Relaxed surfaces of Li2Mo3S4 (P1)

Miller indices refer to the conventional cell with roughly a = 6.7 Å, b = 6.7 Å, c = 6.7 Å, alpha = 95.9°, beta = 93.7°, gamma = 94.7°. A slab's termination, or an adsorbate's site, needn't be the most stable one. Unless it was free, the lattice is the bulk crystal's, which may come from another functional.

A (001) slab (8 Li, 12 Mo and 16 S atoms), relaxed in r2SCAN with the first 11 atoms held:
36
Lattice="6.6829 0 0 0.497 6.6748 0 0 0 27.5973" pbc="T T F"
S 4.85 4.735 11.897
Mo 6.878 3.375 12.274
S 2.295 2.094 12.464
S 1.422 5.435 13.005
Li 6.189 0.632 13.657
Li 3.648 4.55 13.94
S 6.042 2.793 14.71
Li 2.874 1.235 14.751
S 5.147 6.147 15.247
Mo 0.587 4.836 15.429
S 2.617 3.461 15.801
Li 4.839 3.692 7.35
S 6.683 2.254 7.99
S 5.804 5.482 8.54
Mo 1.188 4.244 8.831
Li 4.757 1.009 8.872
S 3.234 2.884 9.042
S 2.38 6.22 9.689
Mo 5.661 3.459 9.947
Mo 1.171 2.027 10.207
Mo 6.915 5.589 10.816
Mo 2.435 4.166 11.111
S 5.684 1.377 11.308
Li 3.422 0.245 11.496
S 1.264 0.145 16.377
Mo 5.014 4.048 16.584
Mo 0.546 2.618 16.874
Mo 6.273 6.179 17.477
Mo 1.8 4.764 17.783
S 5.061 1.997 17.998
Li 2.864 0.844 18.221
S 4.223 5.306 18.621
Mo 6.251 3.994 18.855
S 1.65 2.711 19.128
S 0.771 5.892 19.685
Li 6.524 1.395 19.859

A (100) slab (8 Li, 12 Mo and 16 S atoms), relaxed in r2SCAN with the first 12 atoms held:
36
Lattice="6.6829 0 0 -0.6297 6.6787 0 0 0 27.3742" pbc="T T F"
S 2.75 1.811 11.317
S 6.174 0.663 11.882
Mo 0.678 2.809 12.241
S 1.798 5.041 12.372
S 5.213 3.844 12.972
Li 3.006 0.561 13.438
Li 5.692 6.095 13.937
Li 3.031 3.776 14.043
S 1.39 2.057 14.662
S 4.783 0.893 15.238
Mo 5.911 3.103 15.393
S 0.428 5.274 15.741
Li 0.553 0.613 7.374
S 1.709 2.66 7.9
Li 3.868 3.206 7.905
S 5.311 1.483 8.549
Mo -0.269 3.715 8.813
S 0.905 5.876 9.033
S 4.342 4.737 9.67
Li 3.699 0.09 9.888
Mo 0.713 1.569 9.93
Mo 1.922 3.88 10.185
Mo 5.153 2.642 10.818
Mo -0.313 4.974 11.087
S 3.864 4.127 16.349
Mo 0.227 0.94 16.565
Li 2.593 6.171 16.654
Mo 1.454 3.273 16.836
Mo 4.679 2.036 17.477
Mo 5.901 4.356 17.742
S 2.254 1.211 17.998
S 5.724 0.067 18.604
Mo 0.206 2.226 18.843
S 1.293 4.392 19.027
S 4.817 3.181 19.638
Li 3.502 5.142 19.589
